Relaxed structures from a DFT study of the reaction O-SiMe3* + AlMe3 → O-AlMe2* + SiMe4 (inhibitor's displacement; following O-H* + SiMe3(NMe2) → O-SiMe3* + HNMe2; the grafted Si is bonded to one O of the surface) on α-cristobalite SiO2(101) with 4.9 single silanols per nm²

They can include metastable forms and reference structures, such as a clean host or a free molecule. Learned potentials proposed many of the starting structures, and made any amorphous part.

A slab (AlC6H33O64Si33), relaxed in r2SCAN+rVV10 with the first 40 atoms held:
137
Lattice="12.8567 0 0 -2.0524 12.6918 0 0 0 27.5" pbc="T T F"
H 7.08 2.814 6
H 3.353 5.987 6
H -0.375 9.16 6
H 8.755 12.333 6
H 1.73 0.184 6.474
H 10.859 3.357 6.474
H 7.132 6.53 6.474
H 3.405 9.703 6.474
O 5.86 1.102 7.332
O 2.133 4.275 7.332
O 11.262 7.448 7.332
O 7.535 10.621 7.332
Si 6.589 2.542 7.355
Si 2.862 5.715 7.355
Si -0.866 8.888 7.355
Si 8.264 12.061 7.355
Si 2.254 0.294 7.843
O 9.266 0.518 7.774
Si 11.383 3.467 7.843
O 5.539 3.691 7.774
Si 7.656 6.64 7.843
O 1.812 6.864 7.774
Si 3.929 9.813 7.843
O 10.942 10.037 7.774
O 0 2.816 7.898
O 9.129 5.989 7.898
O 5.402 9.162 7.898
O 1.675 12.335 7.898
Si 5.232 0.017 8.345
O 2.383 1.84 8.29
Si 1.505 3.19 8.345
O 11.512 5.013 8.29
Si 10.634 6.363 8.345
O 7.785 8.186 8.29
Si 6.907 9.536 8.345
O 4.058 11.358 8.29
O 7.806 2.577 8.414
O 4.078 5.75 8.414
O 0.351 8.923 8.414
O 9.48 12.096 8.414
Si 1.654 8.067 8.849
Si 10.775 11.235 8.845
Si 9.11 1.72 8.853
O 10.409 2.679 8.865
Si 5.373 4.892 8.852
O 6.682 5.841 8.865
O 2.952 9.026 8.862
O -0.778 12.191 8.867
O 5.268 0.646 9.832
O 1.488 3.825 9.829
O 10.681 6.992 9.829
O 6.934 10.187 9.82
O 5.134 4.329 10.348
O 1.494 7.482 10.343
O 10.529 10.633 10.321
O 8.971 1.145 10.358
O 9.209 5.35 11.244
O 5.541 8.497 11.246
Si 4.619 0.414 11.29
Si 0.886 3.622 11.307
Si 10.022 6.75 11.278
Si 6.298 9.929 11.276
O 1.733 11.721 11.263
O 0.141 2.178 11.372
O 3.624 1.644 11.621
O 8.996 7.953 11.598
O 5.272 11.12 11.638
O -0.141 4.805 11.681
Si 11.081 10.792 11.83
Si 9.419 1.366 11.899
Si 5.677 4.512 11.863
Si 1.99 7.728 11.865
O 7.144 3.857 11.985
O -0.303 10.157 11.95
O 3.456 7.104 12.121
O 10.899 0.772 12.2
O 2.114 9.297 12.216
O -1.641 12.364 12.202
O 9.527 2.934 12.275
Si 8.656 4.293 12.334
O 5.825 6.07 12.263
Si 1.201 10.625 12.331
O 5.776 0.4 12.417
Si 12.465 1.047 12.387
O 2.096 3.668 12.371
O 11.167 6.756 12.419
Si 5.006 7.459 12.378
O 7.477 9.959 12.384
O 8.357 0.596 12.827
Si 3.381 2.773 12.753
Si -0.324 5.969 12.81
O 0.925 6.988 12.821
Si 8.772 9.067 12.754
O 10.072 10.03 12.835
Si 5.06 12.25 12.785
O 4.677 3.73 12.87
O 8.794 5.018 13.787
O 5.226 8.141 13.842
O 1.283 11.266 13.798
O -0.075 1.579 13.938
H 0.867 1.774 14.128
O 2.932 2.071 14.158
H 6.131 8.119 14.183
O 8.414 8.336 14.162
O 4.868 11.574 14.241
O -0.39 5.377 14.308
H 8.786 7.458 14.307
H 5.013 10.626 14.317
H 3.451 1.332 14.495
H 10.557 3.23 14.473
H 9.071 4.461 14.529
H 11.753 4.789 14.571
H 9.361 11.612 14.81
H 7.811 12.439 14.891
H 1.682 8.37 15.071
H -1.027 9.66 15.139
H 3.168 9.293 15.293
Si 1.166 10.77 15.39
C 8.779 12.334 15.391
C 10.582 2.969 15.537
H -1.236 11.368 15.521
C 2.132 9.2 15.622
Al 11.753 1.359 15.659
C -0.636 10.483 15.743
H 9.554 2.758 15.849
H 2.872 12.425 16.032
H 10.945 3.82 16.124
H 3.291 0.365 16.379
H 8.583 11.852 16.355
C 1.874 12.166 16.394
H 1.139 2.258 16.611
H 2.143 8.917 16.678
H -0.805 10.231 16.793
C 0.411 1.494 16.907
H 0.959 0.557 17.039
H 1.97 11.879 17.443
H 0.061 1.786 17.903

A slab (AlC6H33O64Si33), relaxed in r2SCAN+rVV10 with the first 40 atoms held:
137
Lattice="12.8567 0 0 -2.0524 12.6918 0 0 0 27.5" pbc="T T F"
H 7.08 2.814 6
H 3.353 5.987 6
H -0.375 9.16 6
H 8.755 12.333 6
H 1.73 0.184 6.474
H 10.859 3.357 6.474
H 7.132 6.53 6.474
H 3.405 9.703 6.474
O 5.86 1.102 7.332
O 2.133 4.275 7.332
O 11.262 7.448 7.332
O 7.535 10.621 7.332
Si 6.589 2.542 7.355
Si 2.862 5.715 7.355
Si -0.866 8.888 7.355
Si 8.264 12.061 7.355
Si 2.254 0.294 7.843
O 9.266 0.518 7.774
Si 11.383 3.467 7.843
O 5.539 3.691 7.774
Si 7.656 6.64 7.843
O 1.812 6.864 7.774
Si 3.929 9.813 7.843
O 10.942 10.037 7.774
O 0 2.816 7.898
O 9.129 5.989 7.898
O 5.402 9.162 7.898
O 1.675 12.335 7.898
Si 5.232 0.017 8.345
O 2.383 1.84 8.29
Si 1.505 3.19 8.345
O 11.512 5.013 8.29
Si 10.634 6.363 8.345
O 7.785 8.186 8.29
Si 6.907 9.536 8.345
O 4.058 11.358 8.29
O 7.806 2.577 8.414
O 4.078 5.75 8.414
O 0.351 8.923 8.414
O 9.48 12.096 8.414
Si 9.109 1.722 8.845
Si 1.654 8.066 8.849
Si 10.775 11.235 8.846
O 10.411 2.677 8.864
Si 5.374 4.89 8.85
O 6.679 5.842 8.864
O 2.952 9.025 8.862
O -0.779 12.192 8.867
O 5.27 0.647 9.834
O 1.5 3.815 9.834
O 10.686 7.002 9.825
O 6.919 10.177 9.828
O 8.952 1.144 10.342
O 5.147 4.296 10.334
O 1.496 7.476 10.341
O 10.535 10.632 10.323
O 9.205 5.377 11.237
O 1.73 11.72 11.247
Si 4.615 0.412 11.29
Si 0.906 3.632 11.317
Si 10.024 6.769 11.274
O 5.534 8.532 11.314
Si 6.303 9.955 11.304
O 0.152 2.196 11.407
O 3.622 1.642 11.631
O 9.016 7.985 11.597
O -0.107 4.831 11.67
O 5.307 11.171 11.668
Si 5.709 4.497 11.839
Si 11.096 10.797 11.829
Si 9.437 1.393 11.863
Si 2.012 7.725 11.857
O -0.292 10.152 11.949
O 7.177 3.842 11.969
O 10.9 0.744 12.124
O 3.467 7.081 12.111
O 9.588 2.959 12.219
O 5.853 6.062 12.192
O 2.132 9.295 12.197
O -1.618 12.374 12.185
Si 8.686 4.297 12.326
Si 1.216 10.62 12.318
O 5.758 0.385 12.436
Si 12.453 1.035 12.37
O 2.113 3.68 12.388
O 11.176 6.769 12.41
Si 5.017 7.433 12.394
O 7.499 9.986 12.396
O 8.373 0.664 12.821
Si 3.403 2.78 12.761
Si -0.319 5.99 12.792
O 0.946 6.996 12.829
Si 8.79 9.087 12.763
O 10.088 10.054 12.849
Si 5.083 12.311 12.803
O 4.705 3.731 12.857
O 8.811 4.996 13.785
O 1.306 11.267 13.781
O 5.207 7.989 13.902
O -0.19 1.514 13.957
H 0.732 1.701 14.213
O 2.971 2.105 14.182
H 6.112 8.093 14.221
O 8.441 8.348 14.168
O -0.535 5.366 14.271
H 8.803 7.465 14.306
O 4.909 11.697 14.29
H 8.133 12.078 14.378
H 3.517 1.402 14.549
H 9.178 4.446 14.496
H 0.243 5.199 14.805
H 5.72 11.502 14.771
H 9.389 2.465 14.934
H 10.761 3.61 15.1
H 1.97 8.441 15.087
H -0.851 9.513 15.183
H 3.366 9.51 15.232
C 8.642 12.15 15.344
Si 1.256 10.79 15.379
H 9.3 11.281 15.43
C 10.267 2.733 15.531
H -1.181 11.21 15.527
Al 11.546 1.223 15.609
C 2.361 9.317 15.612
C -0.516 10.376 15.765
H 2.812 12.614 15.94
H 7.872 12.035 16.12
C 1.861 12.26 16.349
H 3.189 0.387 16.358
H 9.915 3.004 16.531
H 0.808 2.279 16.705
H 2.441 9.057 16.67
H -0.656 10.137 16.822
H 0.842 0.53 16.909
C 0.178 1.4 16.892
H 2.039 11.997 17.395
H -0.197 1.516 17.914

A slab (AlC6H33O64Si33), relaxed in r2SCAN+rVV10 with the first 40 atoms held:
137
Lattice="12.8567 0 0 -2.0524 12.6918 0 0 0 27.5" pbc="T T F"
H 7.08 2.814 6
H 3.353 5.987 6
H -0.375 9.16 6
H 8.755 12.333 6
H 1.73 0.184 6.474
H 10.859 3.357 6.474
H 7.132 6.53 6.474
H 3.405 9.703 6.474
O 5.86 1.102 7.332
O 2.133 4.275 7.332
O 11.262 7.448 7.332
O 7.535 10.621 7.332
Si 6.589 2.542 7.355
Si 2.862 5.715 7.355
Si -0.866 8.888 7.355
Si 8.264 12.061 7.355
Si 2.254 0.294 7.843
O 9.266 0.518 7.774
Si 11.383 3.467 7.843
O 5.539 3.691 7.774
Si 7.656 6.64 7.843
O 1.812 6.864 7.774
Si 3.929 9.813 7.843
O 10.942 10.037 7.774
O 0 2.816 7.898
O 9.129 5.989 7.898
O 5.402 9.162 7.898
O 1.675 12.335 7.898
Si 5.232 0.017 8.345
O 2.383 1.84 8.29
Si 1.505 3.19 8.345
O 11.512 5.013 8.29
Si 10.634 6.363 8.345
O 7.785 8.186 8.29
Si 6.907 9.536 8.345
O 4.058 11.358 8.29
O 7.806 2.577 8.414
O 4.078 5.75 8.414
O 0.351 8.923 8.414
O 9.48 12.096 8.414
Si 1.653 8.066 8.848
Si 10.775 11.234 8.846
Si 9.11 1.719 8.853
O 10.409 2.679 8.865
Si 5.373 4.892 8.852
O 6.681 5.84 8.865
O 2.952 9.025 8.862
O -0.779 12.192 8.867
O 5.238 0.643 9.838
O 1.49 3.843 9.819
O 10.686 6.993 9.829
O 6.947 10.19 9.817
O 1.495 7.465 10.335
O 10.537 10.63 10.323
O 8.973 1.145 10.359
O 5.138 4.331 10.35
O 9.223 5.349 11.246
O 5.55 8.501 11.236
Si 4.626 0.408 11.316
O 0.176 2.165 11.343
Si 0.901 3.62 11.297
Si 10.036 6.749 11.281
Si 6.311 9.932 11.272
O 1.748 11.712 11.306
O 9.012 7.951 11.606
O 5.286 11.123 11.628
O 3.622 1.627 11.681
O -0.144 4.781 11.689
Si 11.099 10.784 11.83
Si 9.436 1.363 11.896
Si 5.697 4.524 11.857
Si 2.006 7.705 11.854
O -0.29 10.141 11.949
O 7.157 3.856 11.974
O 3.475 7.081 12.099
O 10.923 0.775 12.18
O 2.131 9.272 12.2
O -1.62 12.357 12.198
O 9.541 2.932 12.274
O 2.124 3.682 12.343
Si 8.668 4.289 12.332
O 5.857 6.081 12.252
O 5.816 0.408 12.407
Si 12.49 1.042 12.361
O 11.185 6.751 12.417
Si 5.018 7.46 12.363
O 7.489 9.957 12.38
Si 1.216 10.595 12.352
O 8.391 0.585 12.837
Si 3.405 2.796 12.77
Si -0.313 5.955 12.81
O 0.949 6.958 12.813
Si 8.784 9.069 12.757
O 10.085 10.031 12.838
Si 5.087 12.247 12.784
O 4.694 3.763 12.88
O 8.8 5.009 13.788
O 5.219 8.142 13.83
O 1.299 11.181 13.834
O -0.044 1.597 13.906
H 0.904 1.745 14.098
O 3.011 2.081 14.184
H 6.124 8.148 14.172
O 8.42 8.343 14.167
O 4.928 11.554 14.235
O -0.38 5.371 14.312
H 8.793 7.467 14.317
H 4.923 10.592 14.272
H 10.585 3.246 14.457
H 9.069 4.445 14.528
H 11.749 4.801 14.579
H 7.977 12.391 14.901
H 3.198 2.525 15.015
H 9.545 11.591 14.961
H 1.538 8.27 15.095
H 3.104 9.072 15.222
H -1.06 9.796 15.282
Si 1.235 10.71 15.431
C 10.577 2.956 15.514
C 8.918 12.337 15.458
Al 11.825 1.405 15.642
C 2.084 9.062 15.613
H -1.093 11.503 15.722
H 9.548 2.681 15.769
C -0.562 10.562 15.884
H 10.868 3.808 16.138
H 3.136 12.132 16.075
H 3.657 0.306 16.256
H 8.673 11.917 16.441
C 2.098 12.035 16.401
H 0.981 2.688 16.62
H 1.334 0.955 16.668
H 2.139 8.782 16.669
C 0.541 1.698 16.796
H -0.691 10.292 16.935
H 2.092 11.813 17.471
H 0.272 1.676 17.858

A slab (AlC6H33O64Si33), relaxed in r2SCAN+rVV10 with the first 40 atoms held:
137
Lattice="12.8567 0 0 -2.0524 12.6918 0 0 0 27.5" pbc="T T F"
H 7.08 2.814 6
H 3.353 5.987 6
H -0.375 9.16 6
H 8.755 12.333 6
H 1.73 0.184 6.474
H 10.859 3.357 6.474
H 7.132 6.53 6.474
H 3.405 9.703 6.474
O 5.86 1.102 7.332
O 2.133 4.275 7.332
O 11.262 7.448 7.332
O 7.535 10.621 7.332
Si 6.589 2.542 7.355
Si 2.862 5.715 7.355
Si -0.866 8.888 7.355
Si 8.264 12.061 7.355
Si 2.254 0.294 7.843
O 9.266 0.518 7.774
Si 11.383 3.467 7.843
O 5.539 3.691 7.774
Si 7.656 6.64 7.843
O 1.812 6.864 7.774
Si 3.929 9.813 7.843
O 10.942 10.037 7.774
O 0 2.816 7.898
O 9.129 5.989 7.898
O 5.402 9.162 7.898
O 1.675 12.335 7.898
Si 5.232 0.017 8.345
O 2.383 1.84 8.29
Si 1.505 3.19 8.345
O 11.512 5.013 8.29
Si 10.634 6.363 8.345
O 7.785 8.186 8.29
Si 6.907 9.536 8.345
O 4.058 11.358 8.29
O 7.806 2.577 8.414
O 4.078 5.75 8.414
O 0.351 8.923 8.414
O 9.48 12.096 8.414
Si 9.109 1.722 8.844
Si 1.653 8.066 8.849
Si 10.775 11.235 8.846
O 10.411 2.677 8.865
Si 5.374 4.89 8.85
O 6.679 5.842 8.864
O 2.952 9.025 8.862
O -0.779 12.192 8.867
O 5.269 0.646 9.835
O 1.5 3.814 9.834
O 10.686 7.003 9.825
O 6.92 10.178 9.828
O 8.951 1.143 10.341
O 5.149 4.295 10.334
O 1.495 7.474 10.341
O 10.536 10.635 10.325
O 9.214 5.372 11.238
Si 4.619 0.412 11.293
Si 0.911 3.63 11.319
Si 10.03 6.766 11.276
O 5.54 8.531 11.314
Si 6.308 9.954 11.304
O 1.735 11.72 11.254
O 0.161 2.192 11.411
O 3.628 1.643 11.637
O 9.017 7.978 11.603
O -0.107 4.825 11.673
O 5.31 11.168 11.67
Si 5.717 4.497 11.837
Si 11.101 10.796 11.83
Si 9.442 1.389 11.861
Si 2.017 7.721 11.855
O -0.288 10.149 11.944
O 7.183 3.839 11.962
O 10.905 0.738 12.115
O 3.473 7.076 12.103
O 9.594 2.953 12.22
O 5.863 6.062 12.188
O 2.137 9.291 12.196
O -1.613 12.37 12.194
Si 8.692 4.293 12.324
Si 1.219 10.615 12.32
O 5.765 0.386 12.436
Si 12.456 1.032 12.371
O 2.12 3.682 12.387
O 11.183 6.768 12.41
Si 5.022 7.43 12.391
O 7.504 9.985 12.394
O 8.38 0.659 12.822
Si 3.411 2.784 12.764
Si -0.312 5.987 12.793
O 0.954 6.992 12.831
Si 8.794 9.086 12.765
O 10.096 10.048 12.848
Si 5.087 12.309 12.803
O 4.714 3.734 12.858
O 8.816 4.99 13.785
O 1.304 11.251 13.787
O 5.205 7.984 13.9
O -0.199 1.517 13.958
H 0.718 1.717 14.218
O 2.982 2.118 14.189
H 6.108 8.09 14.223
O 8.443 8.354 14.173
O -0.52 5.36 14.273
H 8.814 7.476 14.32
O 4.914 11.696 14.291
H 8.097 12.101 14.402
H 9.168 4.437 14.5
H 3.54 1.431 14.57
H 0.252 5.278 14.835
H 5.725 11.51 14.774
H 9.403 2.464 14.92
H 1.966 8.421 15.07
H 10.754 3.619 15.172
H -0.856 9.524 15.189
H 3.372 9.475 15.215
H 9.344 11.285 15.34
C 8.664 12.141 15.338
Si 1.27 10.771 15.384
Al 11.55 1.22 15.613
C 10.259 2.719 15.553
C 2.367 9.289 15.599
H -1.16 11.211 15.604
C -0.498 10.362 15.794
H 2.845 12.578 15.937
H 7.948 11.969 16.154
H 3.228 0.368 16.361
C 1.893 12.234 16.351
H 9.872 2.946 16.552
H 0.807 2.3 16.684
H 2.451 9.02 16.655
H -0.613 10.085 16.845
H 0.87 0.553 16.892
C 0.193 1.413 16.882
H 2.071 11.97 17.396
H -0.17 1.526 17.909

A slab (C3H24O64Si33), relaxed in r2SCAN+rVV10 with the first 40 atoms held:
124
Lattice="12.8567 0 0 -2.0524 12.6918 0 0 0 27.5" pbc="T T F"
H 7.08 2.814 6
H 3.353 5.987 6
H -0.375 9.16 6
H 8.755 12.333 6
H 1.73 0.184 6.474
H 10.859 3.357 6.474
H 7.132 6.53 6.474
H 3.405 9.703 6.474
O 5.86 1.102 7.332
O 2.133 4.275 7.332
O 11.262 7.448 7.332
O 7.535 10.621 7.332
Si 6.589 2.542 7.355
Si 2.862 5.715 7.355
Si -0.866 8.888 7.355
Si 8.264 12.061 7.355
Si 2.254 0.294 7.843
O 9.266 0.518 7.774
Si 11.383 3.467 7.843
O 5.539 3.691 7.774
Si 7.656 6.64 7.843
O 1.812 6.864 7.774
Si 3.929 9.813 7.843
O 10.942 10.037 7.774
O 0 2.816 7.898
O 9.129 5.989 7.898
O 5.402 9.162 7.898
O 1.675 12.335 7.898
Si 5.232 0.017 8.345
O 2.383 1.84 8.29
Si 1.505 3.19 8.345
O 11.512 5.013 8.29
Si 10.634 6.363 8.345
O 7.785 8.186 8.29
Si 6.907 9.536 8.345
O 4.058 11.358 8.29
O 7.806 2.577 8.414
O 4.078 5.75 8.414
O 0.351 8.923 8.414
O 9.48 12.096 8.414
Si 10.774 11.238 8.848
Si 9.107 1.72 8.853
O 10.409 2.676 8.863
Si 5.379 4.894 8.853
O 6.681 5.849 8.863
Si 1.649 8.066 8.853
O 2.953 9.019 8.865
O -0.773 12.186 8.867
O 5.251 0.614 9.846
O 1.536 3.825 9.827
O 10.674 7.011 9.819
O 6.927 10.179 9.824
O 10.517 10.665 10.334
O 8.931 1.153 10.354
O 5.2 4.33 10.356
O 1.449 7.494 10.351
O 0.143 2.105 11.236
O 9.232 5.322 11.209
O 5.484 8.516 11.243
Si 4.626 0.384 11.315
Si 0.884 3.545 11.272
Si 10.009 6.742 11.257
Si 6.275 9.931 11.275
O 1.772 11.67 11.343
O 3.625 1.611 11.64
O -0.166 4.722 11.621
O 8.98 7.933 11.602
O 5.266 11.136 11.634
Si 11.053 10.819 11.849
Si 9.428 1.362 11.883
Si 5.691 4.543 11.886
Si 1.934 7.671 11.886
O -0.337 10.163 11.958
O 10.899 0.74 12.109
O 7.163 3.928 12.121
O 3.416 7.071 12.093
O 9.551 2.927 12.265
O 5.806 6.107 12.272
O 2.027 9.223 12.323
O -1.652 12.371 12.28
O 5.794 0.407 12.433
Si 12.451 1.077 12.37
O 2.045 3.584 12.398
Si 8.711 4.3 12.361
O 11.172 6.75 12.383
Si 4.95 7.474 12.368
O 7.448 9.928 12.388
Si 1.164 10.591 12.387
Si -0.38 5.867 12.748
O 8.381 0.598 12.838
Si 3.384 2.754 12.762
O 4.644 3.763 12.839
O 0.909 6.839 12.825
Si 8.754 9.051 12.754
O 10.038 10.036 12.839
Si 5.084 12.259 12.795
O -0.188 1.763 13.834
O 8.931 5.011 13.814
O 5.102 8.164 13.838
O 1.214 11.225 13.865
H 0.703 1.691 14.201
O 3.057 2.071 14.205
H 9.829 4.957 14.168
O -0.74 5.171 14.177
H 5.998 8.199 14.199
O 8.424 8.323 14.171
H -0.366 4.3 14.348
H 8.716 7.41 14.274
H 4.712 10.645 14.289
O 4.957 11.574 14.253
H 3.612 1.33 14.465
H -0.957 9.104 14.654
H 0.596 8.324 14.981
C -0.092 9.1 15.322
H -1.347 12.096 15.334
Si 0.732 10.767 15.397
H 2.017 0.361 16.035
C -0.475 12.054 15.991
H 2.921 9.9 16.127
H -0.445 8.813 16.316
C 2.262 10.712 16.448
H 2.832 11.642 16.385
H -0.834 11.811 16.995
H 2.015 10.538 17.498

A slab (AlC2H21O64Si32), relaxed in r2SCAN+rVV10 with the first 40 atoms held:
120
Lattice="12.8567 0 0 -2.0524 12.6918 0 0 0 27.5" pbc="T T F"
H 7.08 2.814 6
H 3.353 5.987 6
H -0.375 9.16 6
H 8.755 12.333 6
H 1.73 0.184 6.474
H 10.859 3.357 6.474
H 7.132 6.53 6.474
H 3.405 9.703 6.474
O 5.86 1.102 7.332
O 2.133 4.275 7.332
O 11.262 7.448 7.332
O 7.535 10.621 7.332
Si 6.589 2.542 7.355
Si 2.862 5.715 7.355
Si -0.866 8.888 7.355
Si 8.264 12.061 7.355
Si 2.254 0.294 7.843
O 9.266 0.518 7.774
Si 11.383 3.467 7.843
O 5.539 3.691 7.774
Si 7.656 6.64 7.843
O 1.812 6.864 7.774
Si 3.929 9.813 7.843
O 10.942 10.037 7.774
O 0 2.816 7.898
O 9.129 5.989 7.898
O 5.402 9.162 7.898
O 1.675 12.335 7.898
Si 5.232 0.017 8.345
O 2.383 1.84 8.29
Si 1.505 3.19 8.345
O 11.512 5.013 8.29
Si 10.634 6.363 8.345
O 7.785 8.186 8.29
Si 6.907 9.536 8.345
O 4.058 11.358 8.29
O 7.806 2.577 8.414
O 4.078 5.75 8.414
O 0.351 8.923 8.414
O 9.48 12.096 8.414
Si 9.105 1.718 8.856
O 10.407 2.674 8.866
Si 5.378 4.894 8.856
O 6.681 5.848 8.863
Si 1.65 8.065 8.853
O 2.954 9.019 8.863
Si 10.782 11.237 8.856
O -0.778 12.198 8.862
O 5.225 0.667 9.824
O 1.511 3.837 9.82
O 10.641 7 9.826
O 6.955 10.189 9.815
O 1.455 7.481 10.345
O 8.91 1.146 10.36
O 5.192 4.348 10.367
O 10.611 10.656 10.354
O 0.027 2.202 11.248
O 5.465 8.515 11.184
Si 6.258 9.925 11.234
O 1.683 11.728 11.241
Si 4.529 0.44 11.261
Si 0.821 3.614 11.256
O 9.193 5.347 11.264
Si 9.969 6.771 11.27
O 5.221 11.131 11.536
O 3.559 1.676 11.622
O -0.187 4.835 11.576
O 8.948 7.981 11.595
Si 9.372 1.35 11.902
Si 5.646 4.568 11.908
Si 1.916 7.73 11.879
Si 11.071 10.883 11.896
O 3.393 7.124 12.135
O 10.843 0.76 12.169
O 7.112 3.958 12.176
O 2.039 9.295 12.218
O -0.325 10.285 12.197
O -1.691 12.458 12.238
O 9.456 2.911 12.292
O 5.764 6.134 12.296
O 5.728 0.445 12.367
Si 12.396 1.143 12.385
O 1.98 3.647 12.381
Si 8.665 4.314 12.406
O 11.127 6.811 12.399
Si 4.934 7.515 12.354
O 7.389 9.961 12.387
Si 1.231 10.689 12.428
Si -0.403 5.947 12.738
Si 8.724 9.108 12.741
Si 4.983 12.258 12.658
O 8.317 0.523 12.835
Si 3.304 2.804 12.763
O 4.584 3.791 12.849
O 0.869 6.94 12.83
O 9.987 10.11 12.825
O -0.214 1.812 13.849
O 5.173 8.291 13.777
O 1.6 11.345 13.824
O 8.912 4.991 13.866
H 4.928 10.493 14.092
O 4.585 11.405 14.051
H 0.693 1.763 14.183
O 2.912 2.141 14.189
H 9.822 4.955 14.193
O -0.754 5.216 14.151
H 6.052 8.182 14.167
O 8.366 8.397 14.161
H -0.324 4.376 14.344
H 8.778 7.55 14.358
H 3.54 1.569 14.648
Al 2.846 11.448 15.055
H 5.4 1.329 15.23
H 2.934 8.914 15.489
C 5.055 0.526 15.893
C 3.044 9.814 16.1
H 4.153 0.876 16.409
H 4.007 9.737 16.615
H 5.819 0.463 16.677
H 2.276 9.759 16.878

A slab (AlC2H21O64Si32), relaxed in r2SCAN+rVV10 with the first 40 atoms held:
120
Lattice="12.8567 0 0 -2.0524 12.6918 0 0 0 27.5" pbc="T T F"
H 7.08 2.814 6
H 3.353 5.987 6
H -0.375 9.16 6
H 8.755 12.333 6
H 1.73 0.184 6.474
H 10.859 3.357 6.474
H 7.132 6.53 6.474
H 3.405 9.703 6.474
O 5.86 1.102 7.332
O 2.133 4.275 7.332
O 11.262 7.448 7.332
O 7.535 10.621 7.332
Si 6.589 2.542 7.355
Si 2.862 5.715 7.355
Si -0.866 8.888 7.355
Si 8.264 12.061 7.355
Si 2.254 0.294 7.843
O 9.266 0.518 7.774
Si 11.383 3.467 7.843
O 5.539 3.691 7.774
Si 7.656 6.64 7.843
O 1.812 6.864 7.774
Si 3.929 9.813 7.843
O 10.942 10.037 7.774
O 0 2.816 7.898
O 9.129 5.989 7.898
O 5.402 9.162 7.898
O 1.675 12.335 7.898
Si 5.232 0.017 8.345
O 2.383 1.84 8.29
Si 1.505 3.19 8.345
O 11.512 5.013 8.29
Si 10.634 6.363 8.345
O 7.785 8.186 8.29
Si 6.907 9.536 8.345
O 4.058 11.358 8.29
O 7.806 2.577 8.414
O 4.078 5.75 8.414
O 0.351 8.923 8.414
O 9.48 12.096 8.414
Si 9.105 1.718 8.856
O 10.407 2.674 8.866
Si 5.378 4.894 8.856
O 6.681 5.848 8.863
Si 1.65 8.065 8.853
O 2.954 9.019 8.862
Si 10.782 11.237 8.856
O -0.778 12.198 8.861
O 5.226 0.668 9.823
O 1.51 3.836 9.82
O 10.641 7 9.826
O 6.953 10.191 9.814
O 1.457 7.48 10.345
O 8.911 1.144 10.36
O 5.193 4.347 10.366
O 10.61 10.655 10.353
O 0.024 2.205 11.25
O 5.463 8.518 11.183
Si 6.256 9.927 11.234
O 1.682 11.732 11.239
Si 4.529 0.442 11.261
Si 0.821 3.617 11.257
O 9.19 5.35 11.266
Si 9.968 6.773 11.27
O 5.219 11.133 11.538
O 3.559 1.68 11.618
O -0.185 4.839 11.577
O 8.949 7.985 11.595
Si 9.373 1.351 11.901
Si 5.646 4.568 11.907
Si 1.917 7.733 11.879
Si 11.071 10.884 11.894
O 3.393 7.127 12.139
O 10.843 0.76 12.171
O 7.112 3.957 12.177
O 2.041 9.299 12.214
O -0.325 10.285 12.194
O -1.689 12.46 12.233
O 9.456 2.912 12.287
O 5.765 6.134 12.292
O 5.727 0.448 12.368
Si 12.397 1.144 12.386
O 1.979 3.649 12.382
Si 8.665 4.314 12.406
O 11.126 6.813 12.399
Si 4.937 7.515 12.354
O 7.388 9.964 12.386
Si 1.23 10.691 12.425
Si -0.403 5.952 12.739
Si 8.724 9.112 12.74
Si 4.982 12.261 12.659
O 8.317 0.525 12.835
Si 3.304 2.805 12.761
O 4.582 3.794 12.848
O 0.868 6.946 12.83
O 9.986 10.114 12.824
O 5.181 8.29 13.776
O 1.598 11.347 13.822
O -0.212 1.808 13.851
O 8.913 4.987 13.868
H 4.929 10.499 14.097
O 4.583 11.41 14.053
H 0.697 1.762 14.182
O 2.913 2.137 14.185
H 9.824 4.953 14.193
O -0.754 5.222 14.152
H 6.062 8.182 14.162
O 8.363 8.402 14.16
H -0.313 4.39 14.355
H 8.787 7.563 14.368
H 3.536 1.554 14.637
Al 2.84 11.446 15.056
H 5.396 1.328 15.256
H 3.018 8.911 15.453
C 5.039 0.519 15.905
C 3.04 9.803 16.086
H 4.128 0.865 16.407
H 5.788 0.448 16.702
H 3.967 9.761 16.667
H 2.221 9.695 16.804
